Relaxed structures from a DFT study of an O vacancy near the interface of HfO2/SiO2 on Si(110)

They can include metastable forms and reference structures, such as a clean host or a free molecule. Learned potentials proposed many of the starting structures, and made any amorphous part.

A periodic cell (H8Hf68O259Si244), relaxed in HSE06:
579
Lattice="10.8885 11.549 0 -10.8885 11.549 0 -0.6497 0.8591 35.8661" pbc="T T T"
Si 2.4 5.855 0.187
Si 2.399 17.405 0.184
Si -2.868 5.999 0.3
Si 1.176 7.909 0.329
Si -4.174 7.975 0.274
Si 6.714 7.976 0.277
Si -8.343 9.862 0.255
Si 2.548 9.86 0.253
Si -2.985 10.039 0.347
Si 7.904 10.039 0.347
Si -2.867 17.549 0.3
Si 1.175 19.459 0.331
Si -4.122 15.512 0.369
Si 6.766 15.512 0.368
Si -4.387 11.931 0.533
Si 6.502 11.931 0.534
Si -2.779 13.598 0.532
Si 8.11 13.598 0.531
Si -8.297 13.686 0.481
Si 2.591 13.686 0.48
Si 1.113 3.942 0.555
Si -9.653 11.775 0.569
Si 1.238 11.773 0.569
Si 1.113 15.491 0.554
Si 3.929 5.963 2.092
Si 3.927 17.512 2.09
Si -5.582 7.907 2.191
Si 5.307 7.907 2.196
Si -7 9.798 2.229
Si 3.889 9.797 2.23
Si -1.548 5.98 2.287
Si -0.165 7.918 2.292
Si -1.557 9.854 2.275
Si -5.535 15.617 2.286
Si 5.352 15.617 2.284
Si -1.548 17.529 2.289
Si -0.166 19.467 2.295
Si -1.558 21.403 2.276
Si -1.447 2.098 2.431
Si -5.707 11.754 2.408
Si 5.181 11.754 2.409
Si -1.446 13.646 2.432
Si -6.954 13.727 2.389
Si 3.933 13.726 2.388
Si -0.12 0.171 2.459
Si -0.192 4.056 2.458
Si -0.118 11.719 2.459
Si -0.191 15.606 2.458
Si 2.593 5.987 4.12
Si 2.592 17.537 4.119
Si -2.881 5.996 4.216
Si -4.27 7.894 4.166
Si 1.191 7.891 4.214
Si 6.619 7.893 4.172
Si -8.319 9.794 4.203
Si -2.893 9.809 4.213
Si 2.57 9.793 4.203
Si 7.995 9.808 4.215
Si -4.246 11.734 4.247
Si 6.641 11.734 4.248
Si -4.225 15.621 4.235
Si 6.661 15.621 4.232
Si -2.879 17.545 4.221
Si 1.191 19.441 4.217
Si 1.21 4.089 4.314
Si -9.639 11.733 4.31
Si 1.25 11.733 4.312
Si -8.345 13.707 4.275
Si -2.902 13.668 4.266
Si 2.542 13.706 4.275
Si 7.984 13.668 4.264
Si 1.209 15.639 4.316
Si -1.527 5.987 6.14
Si 3.916 5.977 6.098
Si -5.608 7.891 6.098
Si 5.281 7.889 6.105
Si -6.951 9.814 6.129
Si -1.528 9.81 6.144
Si 3.938 9.812 6.13
Si -5.601 15.611 6.14
Si 5.285 15.611 6.135
Si -1.527 17.537 6.149
Si 3.916 17.528 6.096
Si -1.528 21.358 6.146
Si -1.521 2.128 6.179
Si -0.165 4.067 6.223
Si -0.148 7.893 6.151
Si -5.607 11.749 6.15
Si -0.167 11.741 6.164
Si 5.28 11.747 6.152
Si 10.721 11.741 6.162
Si -6.952 13.685 6.16
Si -1.519 13.678 6.184
Si 3.935 13.684 6.16
Si -0.164 15.616 6.226
Si -0.147 19.443 6.156
Si -2.901 5.983 8.039
Si -4.277 7.891 8.026
Si 6.611 7.887 8.037
Si -9.66 11.745 8.028
Si 1.228 11.743 8.03
Si 1.21 4.05 8.142
Si 2.579 5.964 8.066
Si 1.231 7.903 8.058
Si -8.303 9.825 8.066
Si -2.913 9.81 8.061
Si 2.585 9.821 8.065
Si 7.975 9.807 8.063
Si -4.254 11.755 8.065
Si 6.632 11.751 8.068
Si -8.313 13.681 8.076
Si -2.885 13.681 8.112
Si 2.573 13.68 8.075
Si 7.999 13.678 8.104
Si -4.249 15.601 8.066
Si 1.212 15.6 8.145
Si 6.638 15.6 8.058
Si -2.897 17.532 8.052
Si 2.58 17.515 8.065
Si 1.232 19.454 8.065
Si -1.474 5.997 9.896
Si -5.643 7.889 9.943
Si -0.189 11.73 9.867
Si -1.47 17.546 9.915
Si -0.191 23.276 9.863
Si -1.485 2.12 10.009
Si 3.914 5.93 10.032
Si -0.139 7.918 9.96
Si 5.25 7.882 9.96
Si -6.975 9.831 10.029
Si -1.534 9.818 9.969
Si 3.91 9.822 10.029
Si 5.264 11.75 9.978
Si -5.616 11.757 9.978
Si -6.994 13.687 10.025
Si -1.479 13.674 10.02
Si 3.893 13.684 10.022
Si -5.579 15.579 10.006
Si 5.304 15.575 9.996
Si 3.917 17.481 10.027
Si -0.133 19.467 9.972
Si -1.534 21.363 9.97
Si -0.165 4.07 10.067
Si -0.156 15.622 10.077
Si -9.767 11.729 11.746
Si -2.81 6 11.776
Si -4.187 7.883 11.763
Si 6.707 7.874 11.788
Si 1.125 11.732 11.75
Si -4.209 11.776 11.848
Si -8.527 13.718 11.847
Si -4.029 15.575 11.802
Si 6.854 15.57 11.787
Si -2.789 17.546 11.811
Si 1.238 7.864 11.869
Si -2.853 9.825 11.93
Si 8.031 9.823 11.928
Si 6.661 11.763 11.854
Si 2.373 13.716 11.852
Si 1.253 19.414 11.877
Si 2.537 5.936 11.983
Si -8.366 9.845 11.965
Si 2.517 9.838 11.962
Si -2.773 13.616 11.987
Si 8.097 13.601 11.965
Si 2.551 17.486 11.983
Si 1.021 4.067 12.123
Si 1.037 15.617 12.131
Si 5.38 15.648 13.515
Si -5.518 15.653 13.519
Si -5.732 11.994 13.59
Si 5.148 11.971 13.611
Si -7.055 13.897 13.587
Si 3.845 13.889 13.596
Si -5.507 8.009 13.659
Si 5.383 7.999 13.684
Si -6.784 9.931 13.733
Si 4.088 9.91 13.74
Si -0.135 11.716 13.694
Si -0.141 23.255 13.688
Si -1.627 5.988 13.778
Si 4.065 6.004 13.791
Si -0.092 7.769 13.769
Si -1.399 9.688 13.832
Si -1.589 17.539 13.816
Si 4.081 17.553 13.791
Si -0.067 19.332 13.784
Si -1.4 21.227 13.821
Si -1.68 1.886 14.09
Si -0.474 3.982 14.13
Si -1.659 13.458 14.123
Si -0.413 15.545 14.172
O -9.671 11.861 14.66
O 1.227 11.87 14.665
H -5.017 12.262 14.838
H -2.616 6.201 14.871
O -4.53 8.341 14.935
H 5.862 12.217 14.865
H -2.575 17.751 14.912
O 6.339 8.307 14.983
O -7.593 14.332 15.117
O 3.308 14.336 15.124
O 0.816 7.751 15.171
O -5.256 15.509 15.185
O 5.65 15.506 15.181
O 0.831 19.371 15.193
O 3.507 5.474 15.28
O -2.149 9.347 15.267
O 3.529 17.027 15.285
O -2.135 20.847 15.254
O -7.005 9.721 15.364
O 3.806 9.678 15.356
O -2.636 13.035 15.409
O 8.243 13.001 15.38
O 0.185 4.218 15.648
O 0.311 15.794 15.665
Si -6.778 15.582 15.834
Si 4.131 15.584 15.834
Si -3.63 9.248 15.911
Si 7.287 9.197 15.932
O -4.055 10.809 16.083
O 6.866 10.757 16.099
Si 1.23 11.503 16.225
Si -9.638 11.55 16.232
O 0.419 10.111 16.314
O 0.427 21.718 16.394
Si 0.895 8.585 16.542
Si -3.277 12.138 16.623
Si 7.629 12.105 16.608
Si 0.927 20.19 16.572
Si -7.436 9.934 16.882
Si 3.407 9.871 16.887
O 2.663 11.312 16.931
O -8.187 11.369 16.9
O 0.451 12.631 17.016
O -10.363 12.722 17.006
Si -0.21 4.486 17.181
O 2.378 8.643 17.184
Si -0.019 16.057 17.217
O 2.429 20.25 17.171
O -1.582 5.341 17.337
O -3.74 8.524 17.334
O 7.238 8.469 17.357
O -6.832 15.474 17.422
O 4.079 15.467 17.424
O -1.355 16.964 17.402
O 6.531 12.923 17.496
O -4.346 12.971 17.537
O -0.111 8.023 17.646
O -2.122 11.625 17.637
O 8.806 11.642 17.622
O -0.019 19.587 17.704
O -0.515 3.15 18.03
O 0.968 5.262 17.97
O -0.39 14.719 18.033
O 1.201 16.775 18.021
O 4.505 9.878 18.072
O -6.374 9.96 18.103
Si 0.479 1.949 18.395
Si 0.478 13.424 18.397
O -3.93 5.917 18.581
Si -2.348 5.737 18.681
Si -2.151 17.299 18.744
O -3.74 17.426 18.661
O 1.946 13.737 19.004
O -8.966 13.916 19.008
O -1.967 7.311 19.127
Hf -4.098 7.938 19.141
Si 6.492 13.325 19.07
Si -4.364 13.352 19.121
Si -0.465 7.974 19.196
O -1.824 18.866 19.227
Hf -3.965 19.481 19.195
O 7.172 14.755 19.265
Hf 3.73 15.211 19.336
Hf -7.225 15.295 19.341
Si -0.332 19.564 19.268
O -3.557 14.705 19.364
Hf -1.798 11.111 19.491
Hf 9.154 11.141 19.48
O -0.083 1.017 19.629
Si 1.187 5.524 19.574
O -6.166 7.934 19.641
Si 4.264 9.487 19.646
O -0.155 12.55 19.644
Si 1.37 17.103 19.624
O 4.838 7.919 19.692
Si -6.692 9.514 19.651
O 4.978 13.516 19.716
O 2.772 5.535 19.792
O -5.866 13.62 19.76
O -3.222 9.61 19.872
O 7.766 9.632 19.878
O 7.303 12.193 19.944
O 2.98 17.107 19.896
O 0.544 6.98 19.955
O -0.564 9.4 19.959
O -3.633 12.151 19.983
O 0.713 18.554 19.977
O -0.46 21.009 19.981
O -2.029 4.989 20.076
O -8.18 9.839 20.123
O 2.775 9.79 20.145
O -1.826 16.487 20.104
O 0.466 4.401 20.471
O 0.671 15.943 20.484
O -5.845 16.383 20.481
Hf -4.031 4.519 20.704
O 5.285 10.175 20.68
Hf -3.86 16.111 20.726
O -5.689 10.129 20.755
O -4.33 6.658 20.987
O -4.126 18.278 21.023
Hf -9.274 13.039 21.07
Hf 1.606 12.981 21.051
O -7.878 14.521 21.126
O 2.988 14.491 21.092
Hf 4.409 18.184 21.373
Hf 4.556 6.674 21.458
O -1.872 11.225 21.533
O 9.053 11.336 21.517
Hf -3.994 10.735 21.607
Hf 6.939 10.805 21.591
O 3.16 12.024 21.814
O -7.712 12.055 21.797
Hf -0.873 4.833 21.916
Hf -0.745 16.09 21.92
O 3.134 7.978 22.047
O -10.163 11.225 21.989
O 0.716 11.185 21.976
Hf -6.293 13.666 21.974
Hf 4.56 13.661 21.982
O 6.355 14.606 22.024
O 3.04 19.522 22.001
O -1.411 7.297 22.078
Hf -8.41 10.022 22.141
Hf 2.48 9.987 22.141
O -4.495 14.641 22.074
O -1.294 19.096 22.12
Hf -0.944 9.337 22.206
Hf -0.873 21.066 22.257
O -2.943 5.019 22.527
O -2.731 16.586 22.502
O -3.108 9.139 22.553
O 7.801 9.257 22.605
O -5.224 12.02 22.623
O 5.655 12.012 22.619
O -1.424 3.019 22.737
O -1.478 14.335 22.681
O 1.023 2.17 22.824
O 3.443 5.588 22.793
Hf -3.263 7.071 22.817
O 0.98 13.721 22.789
O 3.349 17.133 22.779
Hf -3.08 18.694 22.803
O 0.923 8.732 22.881
O 0.56 5.568 22.96
O 0.467 17.097 22.993
O 0.956 20.383 22.993
O -5.338 7.406 23.099
O 5.658 7.41 23.109
Hf -0.772 0.969 23.238
Hf -0.752 12.36 23.216
Hf 1.809 6.971 23.45
Hf 1.736 18.54 23.445
O -7.124 14.449 23.721
O 3.725 14.454 23.705
Hf 7.564 14.543 23.729
O -7.116 10.025 23.759
O 3.78 10.018 23.762
O 8.21 12.626 23.817
Hf -3.314 14.394 23.76
O -1.109 10.412 23.858
O -2.658 12.45 23.905
O -1.104 22.133 23.91
O -4.901 16.222 24.45
O 5.951 16.253 24.459
Hf -6.862 16.387 24.534
Hf 3.982 16.405 24.516
Hf -6.039 8.492 24.624
Hf 4.89 8.497 24.618
O -4.616 10.113 24.6
O 6.28 10.137 24.641
Hf -5.936 11.67 24.567
Hf 4.969 11.691 24.565
O -2.582 6.723 24.746
Hf 1.893 13.839 24.719
Hf -8.982 13.866 24.73
O 3.357 7.111 24.843
O -4.836 13.401 24.808
O 6.032 13.445 24.793
O -2.548 18.254 24.751
O 3.298 18.658 24.815
O 0.208 12.646 24.98
O -10.718 12.769 25.014
O -7.771 12.333 25.248
O 3.128 12.338 25.244
O 2.093 4.293 25.262
O 2.072 15.821 25.263
O 0.693 6.808 25.354
Hf -2.616 10.53 25.396
Hf 8.265 10.523 25.417
O 0.674 18.346 25.36
O -2.961 3.546 25.65
O -2.937 15.041 25.64
Hf -3.764 5.458 26.032
O -5.052 7.096 26.002
O -1.204 9.196 26.005
Hf -3.739 16.98 26.002
O -5.012 18.626 26
O -1.218 20.733 25.961
Hf -1.094 7.323 26.107
Hf -1.1 18.863 26.122
O 8.883 12.029 26.446
O -1.983 12.003 26.471
O -6.41 9.233 26.596
O 4.512 9.224 26.587
O -5.657 11.798 26.625
O 5.241 11.808 26.629
O 3.879 16.967 26.647
O 3.9 5.407 26.657
Hf 6.432 13.902 26.731
Hf 1.755 5.682 26.803
Hf -4.452 13.883 26.751
Hf 1.745 17.223 26.798
O -9.285 13.611 26.885
O 1.584 13.597 26.867
Hf -10.998 12.093 27.035
Hf -0.094 12.057 27.044
O -3.55 9.862 27.058
O 7.365 9.858 27.098
O -6.481 14.108 27.214
O 4.4 14.115 27.207
O -2.311 6.144 27.324
O -2.311 17.67 27.328
O -9.173 10.846 27.367
O 1.738 10.829 27.366
Hf -7.651 12.351 27.404
Hf 3.245 12.355 27.399
O -4.652 15.811 27.407
O 6.216 15.828 27.419
Hf -6.454 7.343 27.467
Hf 4.464 7.334 27.452
O 0.146 4.683 27.57
O 2.449 7.541 27.604
O 0.133 16.23 27.571
O 2.423 19.095 27.602
Hf -5.191 10.21 27.91
Hf 5.704 10.212 27.913
O -0.124 7.414 27.972
O -0.148 18.981 27.988
Hf 1.122 9.035 28.268
Hf 1.102 20.599 28.271
Hf -6.487 15.739 28.426
Hf 4.385 15.736 28.427
O -0.434 1.778 28.466
O 2.461 4.557 28.473
O -0.486 10.456 28.492
O -4.056 13.143 28.506
O 6.832 13.169 28.496
O -0.426 13.301 28.473
O 2.447 16.106 28.466
O -0.511 22.018 28.474
Hf 1.038 3.054 28.699
Hf 1.024 14.598 28.689
O -5.558 8.507 28.933
O 5.329 8.509 28.935
Hf -1.12 5.68 28.977
O -6.614 11.437 29.007
O 4.275 11.44 29.005
Hf -1.128 17.228 28.986
O -5.976 17.615 29.026
O 4.882 17.618 29.033
O -8.265 13.382 29.266
O 2.623 13.387 29.251
O -2.634 4.626 29.724
O -2.825 11.288 29.691
O 8.043 11.294 29.685
O -2.64 16.175 29.737
Si -1.373 22.207 29.844
Si -1.354 10.651 29.856
Si -3.574 12.694 29.968
Si 7.307 12.709 29.956
O 0.191 4.348 30.133
O 1.746 8.955 30.073
O 0.184 15.887 30.132
O 1.738 20.516 30.072
O -6.21 14.843 30.326
O 4.664 14.85 30.326
O -1.629 9.186 30.378
O -1.635 20.741 30.37
O -1.166 6.747 30.642
Hf -5.534 7.231 30.635
Hf 5.359 7.232 30.633
Hf -6.79 12.688 30.584
Hf 4.092 12.692 30.58
O -2.562 13.744 30.63
O 8.326 13.747 30.626
O -1.169 18.3 30.648
O -0.447 11.502 30.878
O -4.865 12.448 30.896
O 6.016 12.466 30.888
O -0.462 23.059 30.863
O -3.67 7.585 31.019
O -3.67 19.141 31.026
Si -2.721 3.748 31.065
Si -2.722 15.292 31.076
Si -2.107 7.911 31.215
Si -2.106 19.469 31.216
O -6.905 8.398 31.378
O 3.988 8.395 31.386
Si 2.396 8.489 31.496
Si 2.391 20.043 31.492
O 0.424 2.326 31.646
Si 0.047 3.907 31.704
O 0.431 13.873 31.655
Si 0.049 15.452 31.705
Si -5.698 15.599 31.72
Si 5.188 15.602 31.719
O -6.047 17.147 31.7
O 4.838 17.151 31.707
O 1.791 7.049 31.919
O -4.102 15.449 31.887
O 6.784 15.456 31.872
O 1.786 18.602 31.914
O -1.505 4.089 32.104
O -7.595 11.785 32.127
O 3.293 11.785 32.124
Si -11.11 12.458 32.131
Si -0.213 12.456 32.142
O -1.502 15.632 32.111
O 1.097 4.668 32.663
O 1.994 9.523 32.656
O 1.098 16.221 32.659
O 1.993 21.072 32.658
O -1.915 8.312 32.77
O -6.462 14.671 32.832
O 4.43 14.671 32.832
O -1.909 19.874 32.769
O -1.599 12.662 32.942
O 9.285 12.663 32.939
Si -8.608 11.034 33.137
Si 2.285 11.032 33.14
O -10.026 11.794 33.108
O 0.869 11.796 33.123
Si 1.287 6.201 33.185
Si 1.284 17.754 33.182
O -0.18 6.623 33.681
O -0.183 18.174 33.679
Si -1.312 7.673 34.099
Si -1.312 19.227 34.098
O 2.271 6.413 34.478
Si -1.922 12.702 34.516
Si 8.967 12.702 34.514
Si -6.527 14.62 34.46
Si 4.362 14.62 34.459
O 2.268 17.966 34.474
O -8.147 10.939 34.701
O 2.75 10.932 34.702
O -2.464 6.881 34.906
H -5.722 8.801 34.947
O -2.711 11.336 34.908
O 8.179 11.337 34.91
O -2.736 14.043 34.939
O 8.153 14.043 34.938
O -8.067 14.627 34.946
O 2.822 14.627 34.944
O -2.467 18.437 34.903
O -0.632 8.828 35.007
H 5.164 8.801 34.952
O -5.845 13.253 35.013
O 5.043 13.253 35.014
O -5.764 15.966 34.967
O 5.124 15.966 34.966
O -0.631 20.379 35.01
O -0.504 1.251 35.241
O -0.507 12.798 35.247
H -0.482 4.625 35.284
H -0.483 16.174 35.284
